Relaxed structures from a DFT study of these cases:
- an O vacancy with added Cl near the interface of amorphous HfO2 on amorphous In2O3
- an O vacancy near the interface of amorphous HfO2 on amorphous In2O3

They can include metastable forms and reference structures, such as a clean host or a free molecule. Learned potentials proposed many of the starting structures, and made any amorphous part.

A periodic cell (ClHf40In52O157, charge +3), relaxed in r2SCAN:
250
Lattice="11 0 0 0 11 0 0 0 26.2338" pbc="T T T"
Hf 5.356 5.482 0.134
Hf 7.718 8.23 0.212
O 5.812 9.523 0.227
O 10.905 4.562 0.331
O 9.495 7.222 0.282
O 1.058 0.85 0.55
In 9.779 0.242 0.608
In 1.674 5.7 0.609
O 3.757 6.524 0.592
O 7.67 0.919 0.718
O 2.659 3.696 0.973
O 2.724 9.656 1.148
In 5.697 0.395 1.367
In 0.686 2.906 1.37
In 4.341 8.369 1.38
O 3.744 1.289 1.571
O 8.657 9.489 1.647
O 9.867 1.973 1.879
In 7.905 2.863 1.935
O 6.588 7.556 1.86
In 10.628 8.421 1.897
O 5.525 4.744 1.969
O 1.271 7.181 2.161
In 2.093 0.175 2.443
O 6.055 2.12 2.598
In 4.165 3.144 2.598
O 0.838 4.659 2.818
O 8.178 4.699 3.095
O 0.179 10.204 3.118
O 5.616 10.233 3.234
O 1.271 1.931 3.298
In 6.387 6.056 3.35
In 7.439 9.104 3.314
O 4.239 7.55 3.376
In 10.111 5.474 3.572
O 9.67 7.544 3.638
In 2.38 6.486 3.728
In 10.239 1.396 3.932
O 8.214 1.922 3.996
O 3.398 4.578 4.059
In 6.321 0.967 4.509
O 2.67 10.589 4.519
O 4.261 2.075 4.556
In 1.508 3.606 4.567
O 6.904 7.605 4.703
In 4.244 9.116 4.822
O 10.316 3.447 4.887
O 7.899 10.341 4.963
In 8.105 3.728 5.127
In 0.801 9.614 5.062
O 6.273 5.062 5.259
O 2.263 8.057 5.251
O 1.106 5.628 5.402
In 8.835 7.632 5.633
In 4.678 3.78 5.711
O 9.105 5.588 5.651
O 10.71 0.472 5.754
In 3.19 0.97 6.082
O 6.648 2.532 6.077
O 5.118 10.862 6.094
O 1.788 2.61 6.396
O 10.376 8.842 6.471
O 4.651 8.163 6.743
In 9.014 10.546 6.685
In 10.657 4.716 6.784
In 5.947 6.527 6.782
In 2.445 6.666 6.861
O 4.06 5.334 7.037
O 7.568 8.155 7.312
O 4.193 2.476 7.402
In 0.373 1.543 7.588
O 1.93 10.926 7.621
O 9.829 2.984 7.709
In 5.831 9.621 7.712
In 6.049 1.625 7.816
O 1.375 5.024 8.047
O 7.485 0.054 8.059
O 1.66 7.672 8.442
In 2.904 3.721 8.483
O 9.582 5.711 8.474
O 10.153 10.966 8.518
In 0.548 9.37 8.575
O 6.604 5.963 8.715
O 4.799 0.186 8.988
In 8.236 7.261 9.12
O 1.592 2.157 9.366
In 9.252 3.848 9.527
In 0.476 6.282 9.514
In 2.781 0.387 9.625
O 6.67 2.472 9.598
O 10.097 8.15 9.622
O 6.297 8.846 9.68
In 8.635 0.25 10.01
O 4.103 4.186 10.075
In 6.128 4.456 10.052
O 1.588 9.894 10.415
O 6.742 9.966 10.541
O 9.618 2.004 10.638
O 10.88 4.588 10.598
In 5.563 1.046 10.852
In 0.588 2.687 11.205
O 8.004 4.324 11.195
O 3.578 7.16 11.18
In 5.563 7.638 11.229
O 7.927 7.479 11.311
O 3.642 1.096 11.46
O 0.826 6.939 11.512
In 10.015 8.097 11.742
O 9.321 10.118 11.738
O 7.347 0.869 11.818
O 5.849 5.667 11.775
In 2.163 8.525 11.873
O 2.06 4.02 12.021
In 3.769 5.178 11.986
In 8.431 2.62 12.437
In 7.797 5.843 12.749
In 7.481 9.674 12.724
In 0.387 5.3 12.848
O 0.959 1.39 12.89
O 10.299 3.562 13.018
O 5.832 8.513 13.075
In 2.983 2.3 13.153
O 4.646 3.514 13.152
O 9.657 6.689 13.322
O 0.347 8.983 13.282
In 10.383 10.832 13.452
O 3.229 9.027 13.563
O 9.256 1.48 14.04
O 7.256 3.345 14.104
O 4.071 6.001 14.175
Cl 6.566 0.289 14.489
O 1.594 3.813 14.489
O 8.86 9.286 14.472
O 6.851 5.881 14.586
O 3.492 1.014 14.723
Hf 0.143 2.518 14.687
O 0.891 6.351 14.653
Hf 5.471 4.233 14.821
Hf 4.553 8.05 14.776
In 2.197 10.347 14.795
Hf 10.554 7.869 15.073
O 0.441 0.41 15.262
Hf 2.499 5.439 15.551
Hf 8.039 2.256 15.687
O 9.669 3.557 15.717
O 6.327 8.377 15.706
O 1.244 8.721 15.742
O 3.664 3.799 15.976
O 3.861 9.712 16.119
O 9.268 6.462 16.235
Hf 4.737 0.623 16.307
O 5.969 2.534 16.265
O 3.416 7.159 16.346
Hf 7.198 6.737 16.443
Hf 8.095 9.873 16.389
O 9.022 0.693 16.534
O 0.837 2.367 16.704
O 5.733 5.315 16.717
O 9.996 9.202 16.821
Hf 9.415 4.711 17.348
O 6.303 10.691 17.291
O 1.761 5.037 17.384
Hf 2.296 8.461 17.441
Hf 0.052 0.675 17.45
O 8.059 3.206 17.554
O 3.537 1.145 17.7
Hf 2.528 3.098 17.678
O 7.787 8.297 17.739
O 1.481 10.325 17.915
Hf 6.242 3.952 18.043
O 0.675 7.436 18.168
O 7.675 5.589 18.26
O 4.4 3.368 18.559
O 10.631 4.433 18.821
Hf 9.915 8.56 18.808
O 8.48 10.301 18.777
O 10.005 1.54 19.008
O 1.429 1.59 19.02
Hf 6.54 9.675 19.047
O 3.165 8.986 19.27
Hf 2.857 0.091 19.445
Hf 1.222 5.789 19.42
O 5.83 7.849 19.44
O 2.115 3.834 19.64
O 3.174 6.21 19.602
O 4.961 10.772 19.788
O 9.068 7.146 19.899
Hf 0.201 2.874 20.148
O 6.107 4.467 20.085
Hf 7.13 6.395 20.242
O 10.503 9.84 20.221
Hf 8.892 0.555 20.394
O 7.172 1.767 20.55
Hf 4.064 3.627 20.518
Hf 4.033 7.601 20.588
O 0.52 7.349 20.7
O 3.619 1.657 20.808
O 7.143 10.2 20.997
O 0.285 4.863 21.207
O 1.899 10.682 21.245
O 9.541 2.439 21.323
O 8.41 5.098 21.297
Hf 5.588 0.74 21.491
O 5.487 6.599 21.602
Hf 7.439 3.441 21.808
Hf 0.825 9.035 21.753
Hf 9.877 6.486 21.855
O 1.05 2.402 21.996
O 3.175 4.692 21.973
O 7.793 7.565 21.97
O 5.354 2.819 22.122
O 2.776 7.961 22.114
O 9.297 0.068 22.327
O 9.994 8.483 22.642
O 4.236 10.848 22.677
Hf 2.448 1.012 22.821
Hf 8.01 9.522 22.85
Hf 1.288 4.394 23.037
O 6.474 4.71 23.241
Hf 10.206 1.711 23.264
O 0.504 6.371 23.307
O 6.751 0.271 23.458
O 8.197 2.723 23.48
Hf 6.604 6.721 23.452
Hf 4.43 4.343 23.568
O 6.164 8.754 23.656
O 0.787 0.528 23.824
O 2.943 2.79 23.797
O 1.153 8.969 23.835
O 9.003 6.277 23.895
O 10.713 3.586 23.977
Hf 2.64 7.271 24.083
O 4.652 6.321 24.17
O 2.49 5.206 24.487
Hf 5.022 10.269 24.497
Hf 10.444 7.851 24.698
O 3.123 0.378 24.826
O 8.577 9.034 24.775
O 9.311 1.059 24.988
O 3.532 8.871 24.959
Hf 7.385 1.732 25.053
In 9.339 4.673 25.227
O 5.444 1.1 25.527
O 4.905 3.787 25.471
O 6.844 6.588 25.577
O 1.257 7.365 25.636
Hf 1.76 10.061 25.556
In 3.45 2.195 25.851
O 7.804 3.555 26.116
O 10.86 9.512 26.224

A periodic cell (ClHf40In52O157, charge +3), relaxed in r2SCAN:
250
Lattice="11 0 0 0 11 0 0 0 26.2338" pbc="T T T"
Hf 5.332 5.447 0.12
Hf 7.732 8.217 0.246
O 10.905 4.523 0.341
O 9.5 7.204 0.296
O 5.802 9.498 0.252
O 1.075 0.833 0.547
In 9.775 0.221 0.614
In 1.661 5.67 0.644
O 3.743 6.497 0.597
O 7.668 0.896 0.72
O 2.668 3.672 0.983
O 2.706 9.635 1.159
In 5.705 0.371 1.394
In 0.691 2.873 1.392
In 4.325 8.348 1.369
O 3.753 1.266 1.587
O 8.68 9.49 1.664
O 9.878 1.929 1.89
In 7.923 2.847 1.936
O 6.657 7.587 1.924
In 10.648 8.425 1.916
O 5.54 4.739 1.955
O 1.255 7.143 2.195
In 2.104 0.165 2.459
O 6.064 2.11 2.591
In 4.183 3.132 2.611
O 0.854 4.624 2.821
O 8.233 4.697 3.066
O 0.218 10.183 3.137
O 1.269 1.905 3.322
In 6.477 6.031 3.313
O 5.646 10.233 3.295
O 4.255 7.563 3.358
In 7.485 9.098 3.374
In 10.15 5.473 3.567
O 9.667 7.543 3.64
In 2.418 6.485 3.748
In 10.225 1.359 3.968
O 8.224 1.962 3.971
O 3.401 4.566 4.068
In 6.361 0.982 4.535
O 2.716 10.606 4.547
O 4.287 2.072 4.569
In 1.515 3.585 4.585
O 6.962 7.554 4.766
In 4.276 9.138 4.808
O 10.346 3.41 4.924
O 7.988 10.423 4.92
In 8.137 3.732 5.133
In 0.858 9.636 5.088
O 6.279 5.027 5.173
O 2.306 8.048 5.253
O 1.121 5.617 5.424
O 9.153 5.568 5.631
In 4.699 3.791 5.712
In 8.956 7.602 5.662
O 10.691 0.437 5.788
In 3.247 0.98 6.126
O 6.691 2.539 6.074
O 5.185 10.935 6.203
O 1.824 2.614 6.43
O 10.523 8.81 6.492
In 5.946 6.596 6.599
O 4.703 8.237 6.693
In 10.68 4.717 6.821
In 8.977 10.417 6.756
In 2.453 6.674 6.879
O 4.104 5.376 7.047
O 7.839 8.497 7.229
O 4.249 2.523 7.402
In 0.365 1.538 7.564
O 1.983 10.938 7.646
In 6.126 1.687 7.847
O 9.856 3.008 7.755
In 5.792 9.692 7.845
O 1.422 5.035 8.091
O 7.503 0.108 8.201
O 6.868 5.913 8.33
In 2.899 3.677 8.473
O 9.601 5.789 8.472
O 1.687 7.674 8.476
In 0.579 9.379 8.549
O 10.183 10.984 8.524
In 8.168 7.455 9.054
O 4.849 0.422 9.151
O 1.571 2.17 9.361
O 6.873 2.83 9.425
O 6.255 8.504 9.416
In 9.136 3.899 9.513
In 0.434 6.304 9.506
O 10.065 8.235 9.605
In 2.791 0.402 9.676
In 6.154 4.756 9.831
In 8.676 0.337 9.99
O 4.271 3.878 10.109
O 1.568 9.921 10.423
O 10.813 4.602 10.598
O 9.552 2.081 10.729
In 5.239 1.91 10.821
In 5.382 7.916 11.107
In 0.596 2.742 11.187
O 3.469 7.173 11.155
O 7.955 4.462 11.255
O 7.07 1.012 11.406
O 7.907 7.709 11.388
O 3.447 1.269 11.509
O 5.791 5.882 11.539
O 0.746 6.996 11.485
In 9.99 8.199 11.706
O 6.319 10.755 11.715
O 9.175 10.228 11.755
In 2.099 8.549 11.885
O 2.054 4.147 12.004
In 3.816 5.22 11.979
In 8.443 2.78 12.483
In 7.678 6.028 12.689
In 0.322 5.371 12.791
O 0.878 1.449 12.883
In 7.463 9.427 12.886
O 4.708 3.484 13.041
O 10.295 3.635 13.08
O 5.754 8.302 13.102
In 2.914 2.387 13.244
O 9.611 6.773 13.317
O 0.305 9.047 13.257
In 10.357 10.901 13.395
O 3.197 9.02 13.565
O 9.204 1.514 14.019
O 7.202 3.289 14.135
O 4.051 5.937 14.157
Cl 6.609 0.29 14.509
O 1.617 3.746 14.485
O 8.842 9.24 14.53
O 6.825 5.848 14.555
O 0.862 6.321 14.637
O 3.471 1.012 14.734
Hf 0.097 2.529 14.701
Hf 5.452 4.211 14.814
Hf 4.506 8.018 14.774
In 2.165 10.349 14.791
Hf 10.519 7.853 15.069
O 0.403 0.412 15.24
Hf 2.468 5.404 15.54
Hf 8.004 2.235 15.721
O 9.629 3.551 15.743
O 6.292 8.353 15.693
O 1.22 8.703 15.72
O 3.664 3.771 15.943
O 3.831 9.688 16.118
O 9.252 6.453 16.236
Hf 4.728 0.594 16.298
O 5.948 2.515 16.296
O 3.377 7.115 16.333
Hf 7.182 6.726 16.426
Hf 8.086 9.873 16.429
O 9.021 0.687 16.542
O 0.812 2.35 16.708
O 5.728 5.294 16.689
O 9.996 9.209 16.853
O 6.282 10.662 17.308
Hf 0.036 0.648 17.446
Hf 9.382 4.703 17.371
O 1.752 4.997 17.374
Hf 2.277 8.445 17.425
O 8.038 3.186 17.591
O 3.542 1.123 17.705
Hf 2.51 3.059 17.684
O 7.763 8.274 17.732
O 1.478 10.307 17.903
Hf 6.218 3.942 18.041
O 0.666 7.408 18.16
O 7.642 5.583 18.257
O 4.375 3.368 18.552
O 10.616 4.412 18.823
Hf 9.918 8.536 18.825
O 8.462 10.276 18.78
O 10.001 1.507 19.014
O 1.425 1.565 19.015
Hf 6.523 9.642 19.062
O 3.147 8.953 19.261
Hf 2.849 0.06 19.445
Hf 1.211 5.764 19.42
O 5.812 7.817 19.444
O 2.098 3.806 19.637
O 3.162 6.178 19.611
O 4.945 10.731 19.805
O 9.045 7.128 19.904
Hf 0.19 2.848 20.15
O 6.09 4.444 20.09
O 10.495 9.821 20.23
Hf 7.111 6.371 20.258
Hf 8.88 0.529 20.4
Hf 4.052 3.6 20.517
O 7.16 1.738 20.557
Hf 4.016 7.575 20.594
O 0.499 7.332 20.693
O 3.613 1.629 20.805
O 7.135 10.17 21.006
O 0.278 4.842 21.205
O 1.893 10.652 21.246
O 9.53 2.413 21.324
O 8.402 5.071 21.296
Hf 5.58 0.711 21.502
O 5.473 6.586 21.617
Hf 7.43 3.415 21.813
Hf 0.819 9.008 21.766
Hf 9.863 6.463 21.863
O 1.041 2.377 21.993
O 3.165 4.662 21.967
O 7.785 7.534 21.986
O 5.343 2.794 22.125
O 2.759 7.931 22.122
O 9.286 0.043 22.332
O 9.987 8.459 22.651
O 4.227 10.82 22.685
Hf 2.441 0.989 22.824
Hf 8.003 9.497 22.864
Hf 1.28 4.369 23.037
O 6.467 4.691 23.241
Hf 10.196 1.686 23.267
O 0.489 6.345 23.309
O 6.74 0.246 23.462
O 8.186 2.692 23.48
Hf 6.6 6.699 23.478
Hf 4.42 4.314 23.562
O 6.158 8.73 23.668
O 0.779 0.5 23.821
O 2.932 2.764 23.798
O 1.149 8.94 23.85
O 8.988 6.253 23.911
O 10.703 3.562 23.975
Hf 2.631 7.245 24.101
O 4.648 6.29 24.185
O 2.489 5.179 24.476
Hf 5.017 10.247 24.509
Hf 10.438 7.828 24.711
O 3.12 0.356 24.826
O 8.572 9.013 24.787
O 9.305 1.037 24.991
O 3.528 8.846 24.978
Hf 7.376 1.71 25.063
In 9.343 4.648 25.237
O 5.442 1.065 25.541
O 4.904 3.744 25.457
O 6.823 6.582 25.614
O 1.246 7.32 25.648
Hf 1.756 10.049 25.567
In 3.444 2.166 25.863
O 7.806 3.53 26.115
O 10.862 9.491 26.228

A periodic cell (ClHf40In52O157, charge +3), relaxed in HSE06:
250
Lattice="11 0 0 0 11 0 0 0 26.2338" pbc="T T T"
O 10.846 9.47 0.001
Hf 5.315 5.417 0.125
O 10.91 4.459 0.321
O 9.498 7.192 0.321
Hf 7.74 8.191 0.298
O 5.756 9.461 0.309
O 1.054 0.839 0.541
In 9.755 0.186 0.635
O 3.701 6.438 0.565
O 7.661 0.853 0.736
In 1.629 5.618 0.657
O 2.672 3.629 0.981
O 2.616 9.665 1.134
In 4.162 8.337 1.225
In 5.707 0.342 1.437
In 0.686 2.839 1.394
O 3.762 1.244 1.603
O 8.702 9.482 1.711
O 9.881 1.881 1.915
In 10.666 8.391 1.93
In 7.941 2.794 1.957
O 5.549 4.74 1.963
O 6.786 7.558 1.993
O 1.286 7.114 2.169
In 2.096 0.165 2.464
O 6.08 2.092 2.604
In 4.208 3.111 2.618
O 0.86 4.59 2.81
O 8.287 4.635 3.081
O 0.267 10.134 3.142
O 4.199 7.621 3.224
O 1.266 1.887 3.32
In 6.609 5.977 3.291
In 7.481 9.098 3.413
O 5.671 10.259 3.378
In 10.188 5.422 3.628
In 2.447 6.459 3.709
O 9.767 7.481 3.673
In 10.242 1.375 3.993
O 8.237 1.929 4.006
O 3.396 4.549 4.049
In 6.378 0.991 4.61
O 4.302 2.07 4.579
In 1.535 3.561 4.58
O 2.747 10.598 4.584
In 4.249 9.099 4.708
O 7.05 7.504 4.774
O 10.357 3.406 4.913
O 7.971 10.39 4.984
O 6.29 5.013 5.14
In 0.894 9.608 5.074
In 8.143 3.703 5.159
O 2.334 7.994 5.229
O 1.093 5.58 5.409
In 4.714 3.792 5.702
O 9.15 5.54 5.67
In 9.015 7.585 5.669
O 10.744 0.428 5.778
O 6.694 2.561 6.104
In 3.298 0.983 6.166
O 5.255 0.097 6.387
O 1.85 2.579 6.404
In 5.934 6.572 6.542
O 10.57 8.806 6.468
O 4.86 8.325 6.551
In 10.684 4.688 6.837
In 2.388 6.62 6.848
In 9.066 10.445 6.751
O 4.104 5.45 6.939
O 7.948 8.537 7.25
O 4.264 2.617 7.402
In 0.433 1.514 7.577
In 6.058 9.643 7.67
O 2.047 10.962 7.702
O 9.966 2.979 7.763
In 6.122 1.736 7.941
O 1.437 5.014 8.096
O 7.579 0.183 8.163
O 6.704 6.164 8.422
O 1.653 7.628 8.442
In 2.901 3.662 8.505
O 9.566 5.765 8.485
O 10.247 10.958 8.532
In 0.64 9.372 8.58
In 8.195 7.501 9.083
O 7.128 3.06 9.195
O 4.837 0.827 9.414
O 1.591 2.19 9.395
In 9.139 3.847 9.496
In 0.406 6.28 9.509
O 6.358 8.81 9.499
O 10.107 8.208 9.622
In 2.818 0.447 9.748
In 6.233 4.785 9.847
In 8.72 0.325 9.98
O 4.299 3.966 10.117
O 1.652 9.896 10.41
O 10.812 4.569 10.589
O 9.54 2.06 10.76
In 5.388 7.927 11.006
In 4.99 2.131 11.097
O 3.481 7.217 11.126
In 0.596 2.736 11.215
O 6.97 0.226 11.309
O 7.973 4.531 11.293
O 7.923 7.761 11.384
O 5.784 5.933 11.524
O 0.76 6.984 11.489
O 3.237 1.298 11.663
In 10.02 8.196 11.725
O 9.301 10.204 11.742
O 6.782 1.515 11.912
In 2.1 8.548 11.897
O 2.042 4.189 12.043
In 3.792 5.284 11.96
In 8.432 2.845 12.5
In 7.677 6.089 12.682
In 7.465 9.571 12.732
In 0.315 5.381 12.806
O 0.789 1.49 12.938
O 4.664 3.494 13.002
O 5.727 8.524 12.974
O 10.261 3.68 13.119
O 9.611 6.789 13.313
O 0.323 9.052 13.287
In 2.829 2.453 13.373
In 10.326 10.898 13.449
O 3.174 9.034 13.57
O 9.163 1.532 14.039
O 4.023 5.97 14.112
O 7.185 3.346 14.197
Cl 6.557 0.261 14.469
O 1.557 3.775 14.529
O 6.738 5.929 14.498
O 8.83 9.299 14.465
Hf 0.034 2.54 14.717
O 0.846 6.336 14.652
Hf 4.532 8.048 14.714
O 3.432 1.024 14.778
Hf 5.441 4.245 14.788
In 2.15 10.352 14.799
Hf 10.508 7.874 15.054
O 0.389 0.414 15.268
Hf 2.463 5.44 15.538
O 6.317 8.376 15.62
Hf 7.966 2.216 15.732
O 1.206 8.719 15.737
O 9.579 3.534 15.779
O 3.657 3.793 15.894
O 3.831 9.688 16.106
O 9.192 6.415 16.218
Hf 4.717 0.597 16.313
O 5.919 2.48 16.31
O 3.398 7.144 16.293
Hf 7.159 6.731 16.407
Hf 8.058 9.845 16.385
O 9.001 0.657 16.544
O 5.739 5.268 16.649
O 0.788 2.365 16.717
O 9.928 9.099 16.824
O 6.287 10.663 17.298
Hf 9.333 4.694 17.389
O 1.785 5.01 17.379
Hf 2.286 8.455 17.411
Hf 0.026 0.668 17.454
O 8.001 3.168 17.612
O 3.518 1.113 17.713
Hf 2.492 3.061 17.676
O 7.667 8.273 17.712
O 1.436 10.294 17.925
Hf 6.194 3.933 18.033
O 0.679 7.407 18.16
O 7.598 5.579 18.256
O 4.353 3.363 18.541
O 10.614 4.413 18.805
Hf 9.93 8.523 18.843
O 8.477 10.232 18.794
O 9.988 1.498 19.026
O 1.413 1.567 19.01
Hf 6.527 9.632 19.05
O 3.146 8.956 19.255
Hf 1.208 5.76 19.408
Hf 2.835 0.053 19.451
O 5.798 7.823 19.482
O 2.088 3.8 19.626
O 3.149 6.19 19.622
O 4.945 10.727 19.803
O 9.006 7.14 19.899
Hf 0.177 2.846 20.149
O 6.067 4.428 20.085
Hf 7.085 6.361 20.276
O 10.493 9.812 20.251
Hf 8.883 0.5 20.414
Hf 4.045 3.578 20.511
O 7.164 1.718 20.584
Hf 4.003 7.58 20.606
O 0.456 7.329 20.678
O 3.603 1.608 20.814
O 7.133 10.158 21.011
O 0.268 4.828 21.19
O 9.535 2.381 21.338
O 8.389 5.055 21.288
O 1.889 10.63 21.258
Hf 5.582 0.688 21.499
O 5.453 6.578 21.631
Hf 7.417 3.401 21.827
Hf 0.804 8.988 21.78
Hf 9.845 6.451 21.866
O 1.038 2.362 21.99
O 3.159 4.631 21.951
O 7.774 7.503 22.015
O 5.338 2.781 22.115
O 2.732 7.92 22.132
O 9.278 0.019 22.349
O 9.972 8.434 22.664
O 4.231 10.81 22.697
Hf 2.452 0.987 22.815
Hf 7.989 9.477 22.884
Hf 1.27 4.354 23.014
O 6.456 4.683 23.24
Hf 10.188 1.663 23.276
O 0.483 6.331 23.278
O 6.733 0.219 23.486
O 8.175 2.663 23.49
Hf 6.577 6.688 23.504
Hf 4.402 4.304 23.557
O 6.136 8.718 23.675
O 0.791 0.486 23.828
O 2.938 2.748 23.799
O 8.998 6.215 23.94
O 1.126 8.914 23.87
O 10.696 3.543 23.955
Hf 2.599 7.228 24.116
O 4.638 6.273 24.197
O 2.49 5.16 24.43
Hf 5.007 10.236 24.522
Hf 10.418 7.795 24.726
O 3.129 0.36 24.822
O 8.549 8.97 24.799
O 9.308 1.014 25.009
O 3.495 8.834 25.021
Hf 7.38 1.678 25.083
In 9.347 4.593 25.232
O 4.912 3.72 25.446
Hf 1.698 10.106 25.537
O 5.449 1.028 25.572
O 6.795 6.579 25.645
O 1.205 7.232 25.636
In 3.467 2.15 25.871
O 7.832 3.483 26.137

A periodic cell (ClHf40In52O157, charge +1), relaxed in HSE06:
250
Lattice="11 0 0 0 11 0 0 0 26.2338" pbc="T T T"
O 10.827 9.476 0.011
Hf 5.664 5.401 0.346
O 9.51 7.164 0.31
Hf 7.704 8.098 0.256
O 5.741 9.417 0.322
O 10.941 4.48 0.357
In 1.788 5.563 0.465
O 3.923 6.32 0.462
O 0.97 0.828 0.593
In 9.754 0.203 0.679
O 7.659 0.86 0.748
O 2.643 3.596 1.008
O 2.652 9.677 1.11
In 4.092 8.225 1.186
In 5.673 0.296 1.434
In 0.649 2.856 1.457
O 3.726 1.231 1.622
O 6.592 7.004 1.562
O 8.619 9.382 1.675
In 10.781 8.268 1.859
O 9.809 1.91 2.008
O 1.555 7.109 1.978
In 7.862 2.86 2.053
O 5.552 4.585 2.155
In 2.047 0.147 2.466
O 6.051 1.988 2.633
In 4.167 3.058 2.676
O 0.858 4.618 2.862
O 0.277 10.027 3.069
O 8.158 4.707 3.163
O 4.314 7.496 3.227
O 1.214 1.871 3.353
In 6.308 6.125 3.436
In 7.585 9.37 3.426
O 5.663 10.24 3.365
In 10.105 5.35 3.619
In 2.381 6.394 3.686
O 10.063 7.428 3.683
In 10.14 1.475 4.109
O 8.143 2.088 4.118
O 3.39 4.541 4.107
O 7.24 7.679 4.448
In 6.31 1.048 4.641
O 4.272 2.105 4.634
In 1.518 3.556 4.606
O 2.732 10.563 4.564
In 4.27 9.047 4.689
O 10.335 3.457 4.94
In 0.846 9.584 5.035
O 8.006 10.583 5.018
In 7.993 3.865 5.248
O 2.33 7.976 5.151
O 6.2 5.242 5.366
O 1.118 5.579 5.424
In 9.004 7.584 5.59
O 9.138 5.564 5.684
O 10.673 0.41 5.79
In 4.681 3.83 5.792
In 3.217 0.955 6.161
O 6.587 2.656 6.195
O 5.223 0.045 6.288
O 1.757 2.546 6.398
O 4.875 8.223 6.483
O 10.548 8.801 6.453
In 10.682 4.697 6.826
In 2.354 6.648 6.821
In 8.98 10.355 6.847
O 3.986 5.369 7.109
In 5.789 6.484 7.181
O 7.933 8.403 7.23
O 4.143 2.524 7.457
In 0.328 1.536 7.599
O 1.928 10.96 7.67
O 9.84 3.029 7.779
In 5.792 9.587 7.846
In 5.982 1.584 7.872
O 1.378 5.039 8.08
O 7.457 0.022 8.273
O 9.717 5.817 8.437
O 1.742 7.711 8.424
O 7.063 5.413 8.473
In 2.875 3.736 8.557
In 0.596 9.398 8.579
O 10.153 10.982 8.555
O 4.733 0.119 9.021
In 8.223 7.27 9.014
O 5.979 7.84 8.965
O 1.563 2.195 9.392
In 9.198 4.029 9.524
In 0.515 6.364 9.513
O 10.142 8.19 9.567
In 2.762 0.445 9.678
O 6.501 2.434 9.665
O 4.079 4.385 10.04
In 8.654 0.427 10.063
In 6.123 4.444 10.064
O 1.581 9.943 10.433
O 9.629 2.172 10.62
O 10.852 4.7 10.625
In 5.555 0.904 10.938
In 5.467 7.898 11.015
O 7.949 7.61 11.142
O 6.068 9.881 11.098
In 0.573 2.791 11.208
O 7.975 4.44 11.244
O 3.525 7.277 11.262
O 3.62 1.236 11.454
O 0.787 7.033 11.514
O 5.8 5.855 11.588
In 9.982 8.18 11.66
O 9.244 10.161 11.73
O 7.427 1.012 11.779
In 2.122 8.606 11.912
O 2.042 4.131 12.034
In 3.774 5.294 11.957
In 8.411 2.755 12.452
In 7.579 6.165 12.696
In 7.371 9.638 12.675
In 0.287 5.393 12.784
O 0.928 1.455 12.879
In 2.972 2.39 13.139
O 4.63 3.616 13.14
O 10.301 3.625 13.052
O 6.006 8.105 13.171
O 9.563 6.817 13.279
O 0.321 9.066 13.263
In 10.308 10.877 13.443
O 3.29 9.103 13.56
O 9.242 1.536 14.047
O 7.189 3.281 14.149
O 4.05 6.007 14.18
Cl 6.533 0.26 14.466
O 1.632 3.79 14.504
O 8.823 9.315 14.477
O 6.858 5.823 14.621
O 0.832 6.353 14.62
O 3.488 1.062 14.71
Hf 0.143 2.544 14.667
Hf 4.575 8.003 14.702
Hf 5.461 4.229 14.835
In 2.188 10.391 14.766
Hf 10.51 7.9 15.029
O 0.426 0.436 15.244
Hf 2.463 5.448 15.521
Hf 8.028 2.258 15.692
O 9.659 3.555 15.732
O 1.213 8.755 15.69
O 6.272 8.362 15.776
O 3.659 3.837 16.012
O 3.794 9.753 16.149
O 9.246 6.47 16.235
Hf 4.707 0.619 16.3
O 5.952 2.521 16.306
O 3.372 7.172 16.308
Hf 8.084 9.87 16.381
O 9.006 0.685 16.541
Hf 7.173 6.736 16.457
O 0.83 2.38 16.711
O 5.717 5.316 16.742
O 9.978 9.206 16.82
Hf 9.401 4.72 17.336
O 6.293 10.699 17.293
Hf 0.025 0.703 17.438
O 1.723 5.045 17.363
Hf 2.283 8.508 17.37
O 8.046 3.222 17.554
O 3.519 1.158 17.705
Hf 2.52 3.123 17.675
O 7.803 8.312 17.747
O 1.421 10.347 17.934
Hf 6.221 3.941 18.042
O 0.664 7.457 18.132
O 7.659 5.59 18.266
O 4.386 3.361 18.588
O 10.611 4.437 18.816
Hf 9.913 8.568 18.81
O 8.474 10.313 18.811
O 9.999 1.542 19.038
O 1.424 1.619 19.033
Hf 6.542 9.698 19.047
O 3.164 9.034 19.201
Hf 2.835 0.118 19.439
Hf 1.199 5.808 19.375
O 5.83 7.876 19.396
O 2.108 3.864 19.638
O 3.132 6.26 19.565
O 4.957 10.777 19.824
O 9.032 7.177 19.916
O 6.108 4.442 20.094
Hf 0.192 2.889 20.154
Hf 7.123 6.393 20.226
O 10.478 9.856 20.248
Hf 8.905 0.543 20.438
Hf 4.068 3.62 20.544
Hf 4.003 7.658 20.511
O 7.183 1.766 20.62
O 0.466 7.375 20.639
O 3.616 1.655 20.833
O 7.141 10.209 21.033
O 0.26 4.861 21.196
O 8.398 5.098 21.292
O 1.885 10.699 21.257
O 9.558 2.416 21.37
Hf 5.592 0.738 21.518
O 5.449 6.623 21.476
Hf 0.802 9.038 21.74
Hf 9.881 6.479 21.85
Hf 7.411 3.461 21.854
O 1.062 2.417 22.005
O 3.165 4.668 21.988
O 7.766 7.538 22.021
O 2.75 8.048 22.038
O 5.348 2.809 22.146
O 9.29 0.06 22.387
O 9.98 8.463 22.644
O 4.239 10.886 22.733
Hf 2.453 1.035 22.831
Hf 8.004 9.508 22.891
Hf 1.293 4.391 23.006
O 6.405 4.762 23.195
O 0.669 6.428 23.165
Hf 10.195 1.722 23.308
Hf 6.394 6.792 23.37
O 6.759 0.286 23.549
O 8.177 2.763 23.551
Hf 4.396 4.364 23.638
O 6.099 8.82 23.616
O 2.966 2.784 23.828
O 1.114 8.997 23.835
O 0.792 0.558 23.858
O 9.264 6.205 23.923
O 4.478 6.413 23.903
O 10.731 3.591 23.981
Hf 2.562 7.276 23.997
O 2.461 5.176 24.512
Hf 4.984 10.273 24.548
Hf 10.432 7.823 24.698
O 8.533 8.944 24.788
O 3.114 0.406 24.865
O 3.465 8.871 24.977
O 9.317 1.097 25.058
Hf 7.378 1.717 25.114
In 9.369 4.631 25.28
O 6.857 6.558 25.365
O 4.963 3.819 25.512
Hf 1.689 10.124 25.533
O 5.44 1.065 25.613
O 1.22 7.28 25.597
In 3.516 2.204 25.894
O 7.764 3.611 26.225
